Relaxed surfaces of TiFeCo2 (P4/mmm)

Miller indices refer to the conventional cell with roughly a = 2.9 Å, c = 11.6 Å. A slab's termination, or an adsorbate's site, needn't be the most stable one. Unless it was free, the lattice is the bulk crystal's, which may come from another functional.

A (110) slab (20 Co, 10 Fe and 10 Ti atoms, net moment 51.5 μB), relaxed in r2SCAN:
40
Lattice="4.1327 0 0 0 11.6118 0 0 0 22.9654" pbc="T T F"
Ti 0 1.544 7.184
Ti 0 10.068 7.184
Fe 0 4.431 7.449
Fe 0 7.18 7.449
Co 2.066 0 7.46
Co 2.066 3.051 7.512
Co 2.066 8.561 7.512
Co 2.066 5.806 7.569
Co 0 0 9.345
Ti 2.066 1.501 9.353
Co 0 2.992 9.421
Co 0 8.62 9.421
Ti 2.066 10.111 9.353
Fe 2.066 4.401 9.457
Co 0 5.806 9.487
Fe 2.066 7.211 9.457
Co 2.066 0 11.483
Ti 0 1.492 11.483
Co 2.066 2.991 11.483
Fe 0 4.388 11.483
Co 2.066 5.806 11.483
Fe 0 7.224 11.483
Co 2.066 8.621 11.483
Ti 0 10.12 11.483
Co 0 2.992 13.544
Fe 2.066 4.401 13.508
Co 0 5.806 13.479
Fe 2.066 7.211 13.508
Co 0 8.62 13.544
Co 0 0 13.62
Ti 2.066 1.501 13.613
Ti 2.066 10.111 13.613
Co 2.066 5.806 15.396
Co 2.066 0 15.506
Co 2.066 3.051 15.454
Fe 0 4.431 15.516
Fe 0 7.18 15.516
Co 2.066 8.561 15.454
Ti 0 1.544 15.781
Ti 0 10.068 15.781

A (104) slab (24 Co, 12 Fe and 12 Ti atoms, net moment 63.3 μB), relaxed in r2SCAN:
48
Lattice="2.9223 0 0 0 16.4763 0 0 0 25.1951" pbc="T T F"
Ti 0 7.193 7.261
Ti 0 11.383 7.369
Fe 0 2.916 7.488
Co 1.461 4.993 7.474
Co 1.461 9.282 7.584
Fe 0 15.383 7.597
Co 1.461 0.908 7.659
Co 1.461 13.429 7.719
Ti 0 5.055 9.388
Co 1.461 7.159 9.413
Fe 0 0.896 9.54
Co 1.461 2.921 9.479
Ti 0 9.276 9.469
Co 1.461 11.369 9.551
Fe 0 13.359 9.593
Co 1.461 15.368 9.611
Co 1.461 5.086 11.537
Ti 0 7.187 11.539
Co 1.461 0.86 11.564
Ti 0 2.971 11.55
Co 1.461 9.297 11.609
Fe 0 11.302 11.579
Co 1.461 13.306 11.609
Fe 0 15.32 11.594
Ti 0 5.103 13.645
Co 1.461 7.214 13.631
Fe 0 9.23 13.602
Co 1.461 11.245 13.586
Fe 0 13.248 13.616
Co 1.461 15.254 13.586
Ti 0 0.888 13.656
Co 1.461 2.988 13.658
Co 1.461 9.183 15.584
Fe 0 11.192 15.602
Co 1.461 13.182 15.644
Co 1.461 5.153 15.716
Fe 0 7.178 15.655
Ti 0 15.275 15.726
Co 1.461 0.916 15.782
Ti 0 3.019 15.807
Co 1.461 7.166 17.536
Co 1.461 11.122 17.476
Fe 0 9.168 17.598
Co 1.461 15.269 17.612
Co 1.461 3.081 17.721
Fe 0 5.158 17.707
Ti 0 13.168 17.826
Ti 0 0.882 17.934

A (103) slab (40 Co, 20 Fe and 20 Ti atoms, net moment 104.8 μB), relaxed in r2SCAN:
80
Lattice="2.9223 0 0 0 29.0991 0 0 0 26.361" pbc="T T F"
Co 1.461 3.615 7.654
Fe 0 1.698 7.865
Fe 0 16.167 7.885
Ti 0 12.238 8.121
Co 1.461 14.311 8.196
Ti 0 26.825 8.16
Co 1.461 28.88 8.229
Ti 0 8.083 8.603
Co 1.461 10.197 8.632
Ti 0 22.684 8.64
Co 1.461 24.786 8.679
Co 1.461 5.963 9.122
Co 1.461 20.569 9.164
Fe 0 3.965 9.442
Fe 0 18.537 9.369
Co 1.461 1.969 9.845
Co 1.461 16.543 9.76
Fe 0 14.519 10.07
Fe 0 29.085 10.092
Co 1.461 12.539 10.28
Co 1.461 27.11 10.329
Ti 0 10.458 10.5
Ti 0 25.038 10.548
Co 1.461 8.359 10.741
Co 1.461 22.948 10.791
Ti 0 6.294 11.045
Ti 0 20.865 11.051
Co 1.461 18.751 11.384
Co 1.461 4.201 11.466
Fe 0 16.769 11.733
Fe 0 2.224 11.784
Co 1.461 14.775 12.038
Co 1.461 0.226 12.09
Fe 0 12.776 12.293
Fe 0 27.339 12.337
Co 1.461 10.796 12.603
Co 1.461 25.354 12.657
Ti 0 8.691 12.861
Ti 0 23.254 12.904
Co 1.461 6.626 13.181
Co 1.461 21.176 13.181
Ti 0 4.561 13.5
Ti 0 19.098 13.457
Co 1.461 16.997 13.704
Co 1.461 2.456 13.758
Fe 0 15.012 14.024
Fe 0 0.476 14.068
Co 1.461 13.026 14.271
Co 1.461 27.577 14.323
Fe 0 11.028 14.577
Fe 0 25.582 14.628
Co 1.461 9.051 14.895
Co 1.461 23.6 14.977
Ti 0 6.959 15.316
Ti 0 21.487 15.31
Co 1.461 4.893 15.62
Co 1.461 19.403 15.57
Ti 0 17.313 15.813
Ti 0 2.794 15.861
Co 1.461 15.241 16.032
Co 1.461 0.713 16.081
Fe 0 13.266 16.269
Fe 0 27.832 16.291
Co 1.461 11.283 16.516
Co 1.461 25.808 16.601
Fe 0 9.287 16.919
Fe 0 23.814 16.992
Co 1.461 7.289 17.239
Co 1.461 21.782 17.197
Co 1.461 3.055 17.729
Co 1.461 17.565 17.682
Ti 0 19.668 17.721
Ti 0 5.169 17.758
Co 1.461 13.472 18.132
Ti 0 1.014 18.24
Ti 0 15.526 18.201
Co 1.461 28.04 18.165
Fe 0 11.554 18.497
Fe 0 26.184 18.476
Co 1.461 9.637 18.707

A (111) slab (48 Co, 24 Fe and 24 Ti atoms, net moment 127.9 μB), relaxed in r2SCAN:
96
Lattice="8.2654 0 0 2.0663 11.7942 0 0 0 26.9063" pbc="T T F"
Co 2.064 11.704 7.503
Ti 2.138 1.329 7.587
Ti 6.127 1.333 7.586
Co 8.266 2.637 8.054
Co 4.132 2.691 8.102
Fe 6.207 4.036 8.249
Fe 2.059 4.033 8.251
Co 4.134 5.331 8.619
Co 8.264 5.331 8.608
Fe 2.068 6.689 8.722
Fe 6.198 6.691 8.712
Ti 2.066 9.541 8.926
Ti 6.199 9.553 8.915
Co 4.145 8.03 9.005
Co 8.253 8.025 9.004
Co 4.119 11.083 9.339
Co 8.279 11.084 9.339
Ti 4.133 0.716 9.534
Ti 8.265 0.753 9.583
Co 2.071 2.252 9.926
Co 6.195 2.252 9.924
Fe 4.132 3.621 10.248
Fe 8.265 3.614 10.221
Co 2.066 4.988 10.503
Co 6.199 4.99 10.502
Fe 4.133 6.375 10.714
Fe 8.265 6.372 10.71
Co 2.066 7.754 10.912
Co 6.2 7.761 10.906
Ti 4.132 9.228 11.075
Ti 8.266 9.23 11.074
Co 2.066 10.673 11.345
Co 6.199 10.672 11.328
Ti 2.073 0.38 11.634
Ti 6.192 0.381 11.634
Co 4.132 1.857 11.947
Co 8.266 1.868 11.959
Fe 2.066 3.239 12.211
Fe 6.2 3.239 12.207
Co 4.133 4.631 12.479
Co 8.265 4.63 12.472
Fe 2.066 6.022 12.705
Fe 6.199 6.026 12.707
Co 4.133 7.401 12.955
Co 8.265 7.402 12.952
Ti 2.066 8.878 13.197
Ti 6.2 8.881 13.192
Co 4.13 10.347 13.454
Co 8.268 10.346 13.453
Ti 4.132 0.017 13.714
Ti 8.266 0.02 13.709
Co 2.067 1.496 13.954
Co 6.198 1.497 13.951
Fe 4.132 2.872 14.199
Fe 8.266 2.876 14.201
Co 2.067 4.268 14.434
Co 6.199 4.267 14.427
Fe 4.132 5.659 14.699
Fe 8.266 5.659 14.695
Co 2.066 7.03 14.948
Co 6.2 7.041 14.96
Ti 4.14 8.517 15.273
Ti 8.259 8.518 15.273
Co 2.066 10.019 15.561
Co 6.199 10.02 15.578
Ti 4.132 11.463 15.833
Ti 8.266 11.464 15.831
Co 4.132 1.137 16
Co 8.266 1.144 15.995
Fe 2.067 2.526 16.197
Fe 6.198 2.523 16.192
Co 4.132 3.908 16.404
Co 8.266 3.91 16.404
Fe 2.066 5.284 16.686
Fe 6.199 5.277 16.658
Co 4.137 6.646 16.982
Co 8.261 6.646 16.981
Ti 2.067 8.145 17.324
Ti 6.199 8.182 17.372
Co 4.119 9.608 17.568
Co 8.28 9.609 17.567
Co 2.078 0.873 17.902
Co 6.186 0.868 17.901
Ti 6.199 11.14 17.991
Ti 2.067 11.151 17.98
Fe 4.134 2.207 18.195
Fe 8.264 2.209 18.185
Co 2.068 3.567 18.298
Co 6.197 3.567 18.287
Fe 4.125 4.862 18.657
Fe 8.273 4.865 18.655
Co 6.2 6.207 18.805
Co 2.066 6.261 18.853
Ti 4.205 7.565 19.32
Ti 8.193 7.569 19.319
Co 2.069 8.988 19.403
